Relaxed surfaces of Ti2BN (P-3m1)

Miller indices refer to the conventional cell with roughly a = 3.0 Å, c = 10.4 Å. A slab's termination, or an adsorbate's site, needn't be the most stable one. Unless it was free, the lattice is the bulk crystal's, which may come from another functional.

A (0001) slab (2 B, 2 N and 4 Ti atoms, net moment 1.1 μB), relaxed in r2SCAN:
8
Lattice="3.0124 0 0 -1.5062 2.6088 0 0 0 22.6246" pbc="T T F"
Ti 1.506 0.87 7.363
N 0 1.739 8.41
Ti 0 0 9.689
B 1.506 0.87 11.289
B 0 1.739 11.335
Ti 0 0 12.936
N 1.506 0.87 14.215
Ti 0 1.739 15.262

A (10-13) slab (10 B, 10 N and 20 Ti atoms, net moment 0.6 μB), relaxed in r2SCAN:
40
Lattice="3.0124 0 0 1.5062 13.0556 0 0 0 23.7198" pbc="T T F"
B 3.012 12.612 7.478
N 1.506 8.674 7.61
Ti 3.012 1.281 7.83
N 1.506 2.774 7.77
Ti 3.012 7.361 7.784
Ti 3.012 10.216 7.858
B 1.506 11.989 7.885
Ti 3.012 4.103 8
B 1.506 11.001 9.448
Ti 1.506 5.807 9.769
N 3.012 7.192 9.769
Ti 1.506 8.691 9.849
Ti 3.012 12.746 9.816
N 3.012 1.165 9.886
Ti 1.506 2.579 9.915
B 3.012 10.436 10.119
B 3.012 9.433 11.539
Ti 3.012 4.226 11.78
N 1.506 5.597 11.797
Ti 1.506 11.188 11.832
Ti 3.012 1.01 11.94
Ti 3.012 7.104 11.888
N 3.012 12.695 11.923
B 1.506 8.859 12.181
B 1.506 7.856 13.6
Ti 1.506 2.657 13.805
N 3.012 4.071 13.834
Ti 1.506 5.546 13.904
Ti 3.012 9.601 13.871
N 1.506 11.1 13.951
Ti 3.012 12.485 13.951
B 3.012 7.291 14.272
Ti 3.012 1.133 15.72
B 3.012 6.303 15.835
Ti 3.012 3.955 15.89
Ti 1.506 8.076 15.862
Ti 1.506 10.931 15.935
N 1.506 2.462 15.95
N 3.012 9.618 16.11
B 1.506 5.68 16.242

A (10-12) slab (10 B, 10 N and 20 Ti atoms, net moment 2.4 μB), relaxed in r2SCAN:
40
Lattice="3.0124 0 0 0 11.6799 0 0 0 25.9421" pbc="T T F"
N 0 1.887 8.013
Ti 1.506 3.19 8.083
B 0 10.408 8.162
Ti 1.506 0.438 8.266
B 1.506 9.868 8.665
N 1.506 6.693 8.811
Ti 0 8.163 8.868
Ti 0 5.404 9.102
Ti 0 1.987 10.167
N 1.506 0.613 10.328
B 1.506 9.117 10.352
Ti 0 10.855 10.465
Ti 1.506 6.901 11.046
N 0 5.406 11.122
B 0 8.639 11.079
Ti 1.506 4.049 11.276
Ti 1.506 0.737 12.392
B 0 7.842 12.617
N 0 11.076 12.595
Ti 1.506 9.594 12.685
N 1.506 4.126 13.347
Ti 0 5.608 13.257
B 1.506 7.36 13.325
Ti 0 2.785 13.55
Ti 0 11.153 14.666
N 1.506 9.796 14.82
B 1.506 6.563 14.863
Ti 0 8.301 14.896
Ti 1.506 4.347 15.477
N 0 2.909 15.614
B 0 6.085 15.59
Ti 1.506 1.535 15.776
Ti 1.506 9.798 16.84
Ti 1.506 7.039 17.074
N 0 8.509 17.131
B 0 5.334 17.277
Ti 0 3.084 17.676
B 1.506 4.794 17.78
Ti 0 0.332 17.86
N 1.506 1.635 17.929

A (10-13) slab (10 B, 10 N and 20 Ti atoms), relaxed in RPBE:
40
Lattice="3.0443 0 0 1.5222 13.1635 0 0 0 23.8086" pbc="T T F"
B 3.044 12.686 7.477
N 1.522 8.732 7.603
N 1.522 2.779 7.72
Ti 3.044 1.273 7.816
Ti 3.044 7.413 7.794
Ti 3.044 10.283 7.864
B 1.522 12.071 7.893
Ti 3.044 4.117 7.968
B 1.522 11.07 9.466
Ti 1.522 5.824 9.8
N 3.044 7.221 9.797
Ti 3.044 12.84 9.833
N 3.044 1.167 9.889
Ti 1.522 2.595 9.894
Ti 1.522 8.739 9.876
B 3.044 10.507 10.148
B 3.044 9.49 11.577
Ti 3.044 4.228 11.849
N 1.522 5.612 11.848
Ti 3.044 7.138 11.935
Ti 1.522 11.269 11.873
Ti 3.044 1.015 11.959
N 3.044 12.795 11.96
B 1.522 8.917 12.231
B 1.522 7.9 13.661
Ti 1.522 2.648 13.914
N 3.044 4.076 13.919
Ti 3.044 9.668 13.933
Ti 1.522 5.567 13.976
N 1.522 11.186 14.012
Ti 3.044 12.582 14.009
B 3.044 7.336 14.342
Ti 3.044 1.126 15.841
B 3.044 6.335 15.916
Ti 1.522 8.124 15.944
Ti 3.044 3.97 15.993
Ti 1.522 10.994 16.014
N 1.522 2.464 16.089
N 3.044 9.674 16.206
B 1.522 5.721 16.332

A (10-13) slab with H added as an adsorbate (20 B, 1 H, 20 N and 40 Ti atoms), relaxed in RPBE with the first 46 atoms held:
81
Lattice="6.0886 0 0 1.5222 13.1635 0 0 0 23.8086" pbc="T T F"
B 3.044 12.686 6.227
B 6.089 12.686 6.227
N 1.522 8.733 6.352
N 4.566 8.733 6.352
N 1.522 2.78 6.47
N 4.566 2.78 6.47
Ti 3.044 7.413 6.544
Ti 6.089 7.413 6.544
Ti 3.044 1.274 6.565
Ti 6.089 1.274 6.565
Ti 3.044 10.283 6.614
Ti 6.089 10.283 6.614
B 1.522 12.072 6.643
B 4.566 12.072 6.643
Ti 3.044 4.117 6.717
Ti 6.089 4.117 6.717
B 1.522 11.071 8.216
B 4.566 11.071 8.216
Ti 1.522 5.825 8.55
Ti 4.566 5.825 8.55
N 3.044 7.221 8.547
N 6.089 7.221 8.547
N 3.044 1.167 8.639
N 6.089 1.167 8.639
Ti 1.522 2.595 8.644
Ti 4.566 2.595 8.644
Ti 1.522 8.739 8.626
Ti 4.566 8.739 8.626
Ti 3.044 12.84 8.583
Ti 6.089 12.84 8.583
B 3.044 10.507 8.898
B 6.089 10.507 8.898
B 3.044 9.49 10.327
B 6.089 9.49 10.327
Ti 3.044 4.228 10.599
Ti 6.089 4.228 10.599
N 1.522 5.612 10.598
N 4.566 5.612 10.598
Ti 1.522 11.269 10.623
Ti 4.566 11.269 10.623
Ti 3.044 1.015 10.709
Ti 6.089 1.015 10.709
Ti 3.044 7.138 10.685
Ti 6.089 7.138 10.685
N 3.044 12.795 10.71
N 6.089 12.795 10.71
B 1.522 8.916 10.98
B 4.566 8.916 10.98
B 1.522 7.898 12.41
B 4.566 7.898 12.41
Ti 1.522 2.648 12.663
Ti 4.566 2.645 12.663
N 3.044 4.077 12.67
N 6.088 4.077 12.669
Ti 1.523 5.568 12.727
Ti 4.566 5.567 12.727
Ti 3.044 9.665 12.678
Ti 6.088 9.666 12.68
N 1.52 11.181 12.758
N 4.568 11.181 12.758
Ti 3.045 12.584 12.767
Ti 6.089 12.576 12.755
B 3.044 7.337 13.094
B 6.089 7.338 13.094
Ti 3.047 1.133 14.587
Ti 6.085 1.132 14.587
Ti 3.043 3.971 14.743
Ti 6.09 3.97 14.744
B 3.044 6.337 14.666
B 6.088 6.336 14.667
Ti 1.521 8.129 14.696
Ti 4.567 8.129 14.696
N 1.522 2.462 14.847
N 4.566 2.461 14.834
Ti 1.521 10.996 14.761
Ti 4.567 10.996 14.762
H 3.043 12.63 14.785
N 3.044 9.68 14.959
N 6.089 9.682 14.965
B 1.522 5.72 15.083
B 4.566 5.719 15.082

A (10-13) slab with H added as an adsorbate (20 B, 1 H, 20 N and 40 Ti atoms), relaxed in RPBE with the first 46 atoms held:
81
Lattice="6.0886 0 0 1.5222 13.1635 0 0 0 23.8086" pbc="T T F"
B 3.044 12.686 6.227
B 6.089 12.686 6.227
N 1.522 8.733 6.352
N 4.566 8.733 6.352
N 1.522 2.78 6.47
N 4.566 2.78 6.47
Ti 3.044 7.413 6.544
Ti 6.089 7.413 6.544
Ti 3.044 1.274 6.565
Ti 6.089 1.274 6.565
Ti 3.044 10.283 6.614
Ti 6.089 10.283 6.614
B 1.522 12.072 6.643
B 4.566 12.072 6.643
Ti 3.044 4.117 6.717
Ti 6.089 4.117 6.717
B 1.522 11.071 8.216
B 4.566 11.071 8.216
Ti 1.522 5.825 8.55
Ti 4.566 5.825 8.55
N 3.044 7.221 8.547
N 6.089 7.221 8.547
N 3.044 1.167 8.639
N 6.089 1.167 8.639
Ti 1.522 2.595 8.644
Ti 4.566 2.595 8.644
Ti 1.522 8.739 8.626
Ti 4.566 8.739 8.626
Ti 3.044 12.84 8.583
Ti 6.089 12.84 8.583
B 3.044 10.507 8.898
B 6.089 10.507 8.898
B 3.044 9.49 10.327
B 6.089 9.49 10.327
Ti 3.044 4.228 10.599
Ti 6.089 4.228 10.599
N 1.522 5.612 10.598
N 4.566 5.612 10.598
Ti 1.522 11.269 10.623
Ti 4.566 11.269 10.623
Ti 3.044 1.015 10.709
Ti 6.089 1.015 10.709
Ti 3.044 7.138 10.685
Ti 6.089 7.138 10.685
N 3.044 12.795 10.71
N 6.089 12.795 10.71
B 1.522 8.917 10.981
B 4.566 8.917 10.981
B 1.522 7.903 12.41
B 4.566 7.902 12.409
Ti 4.566 2.629 12.636
Ti 1.521 2.642 12.67
N 3.045 4.068 12.667
N 6.088 4.068 12.667
Ti 4.566 5.563 12.727
Ti 3.044 9.674 12.681
Ti 6.088 9.673 12.68
Ti 1.522 5.561 12.773
N 1.522 11.191 12.761
N 4.566 11.19 12.76
Ti 3.046 12.59 12.761
Ti 6.089 12.584 12.756
B 3.042 7.34 13.094
B 6.091 7.34 13.093
Ti 3.042 1.123 14.587
Ti 6.09 1.124 14.586
B 3.054 6.352 14.624
B 6.078 6.352 14.625
Ti 3.082 3.95 14.726
Ti 6.05 3.95 14.727
Ti 4.566 8.138 14.688
Ti 1.522 8.152 14.699
N 1.522 2.477 14.844
N 4.566 2.478 14.832
Ti 1.521 11.008 14.762
Ti 4.567 11.003 14.764
N 3.042 9.685 14.957
N 6.09 9.684 14.958
B 4.566 5.729 15.075
B 1.522 5.783 15.147
H 1.522 5.05 16.16

A (10-13) slab with H added as an adsorbate (20 B, 1 H, 20 N and 40 Ti atoms), relaxed in RPBE with the first 46 atoms held:
81
Lattice="6.0886 0 0 1.5222 13.1635 0 0 0 23.8086" pbc="T T F"
B 3.044 12.686 6.227
B 6.089 12.686 6.227
N 1.522 8.733 6.352
N 4.566 8.733 6.352
N 1.522 2.78 6.47
N 4.566 2.78 6.47
Ti 3.044 7.413 6.544
Ti 6.089 7.413 6.544
Ti 3.044 1.274 6.565
Ti 6.089 1.274 6.565
Ti 3.044 10.283 6.614
Ti 6.089 10.283 6.614
B 1.522 12.072 6.643
B 4.566 12.072 6.643
Ti 3.044 4.117 6.717
Ti 6.089 4.117 6.717
B 1.522 11.071 8.216
B 4.566 11.071 8.216
Ti 1.522 5.825 8.55
Ti 4.566 5.825 8.55
N 3.044 7.221 8.547
N 6.089 7.221 8.547
N 3.044 1.167 8.639
N 6.089 1.167 8.639
Ti 1.522 2.595 8.644
Ti 4.566 2.595 8.644
Ti 1.522 8.739 8.626
Ti 4.566 8.739 8.626
Ti 3.044 12.84 8.583
Ti 6.089 12.84 8.583
B 3.044 10.507 8.898
B 6.089 10.507 8.898
B 3.044 9.49 10.327
B 6.089 9.49 10.327
Ti 3.044 4.228 10.599
Ti 6.089 4.228 10.599
N 1.522 5.612 10.598
N 4.566 5.612 10.598
Ti 1.522 11.269 10.623
Ti 4.566 11.269 10.623
Ti 3.044 1.015 10.709
Ti 6.089 1.015 10.709
Ti 3.044 7.138 10.685
Ti 6.089 7.138 10.685
N 3.044 12.795 10.71
N 6.089 12.795 10.71
B 1.522 8.916 10.981
B 4.566 8.918 10.984
B 1.522 7.901 12.414
B 4.566 7.901 12.415
Ti 1.532 2.643 12.665
Ti 4.555 2.643 12.666
N 3.043 4.073 12.669
N 6.089 4.059 12.675
Ti 1.52 5.564 12.728
Ti 4.568 5.562 12.726
Ti 3.038 9.675 12.689
Ti 6.095 9.675 12.688
N 1.522 11.192 12.773
N 4.566 11.185 12.756
Ti 3.042 12.583 12.752
Ti 6.092 12.583 12.752
B 3.044 7.337 13.097
B 6.089 7.337 13.096
Ti 3.045 1.131 14.573
Ti 6.088 1.036 14.716
Ti 3.043 3.966 14.747
Ti 6.09 3.951 14.741
B 3.043 6.336 14.671
B 6.089 6.336 14.668
Ti 1.522 8.15 14.693
Ti 4.567 8.122 14.694
Ti 4.566 10.983 14.746
N 1.513 2.438 14.836
N 4.575 2.439 14.837
Ti 1.523 11.092 14.826
N 3.039 9.7 14.953
N 6.094 9.701 14.953
B 1.521 5.715 15.083
B 4.568 5.718 15.084
H 1.522 12.662 15.916
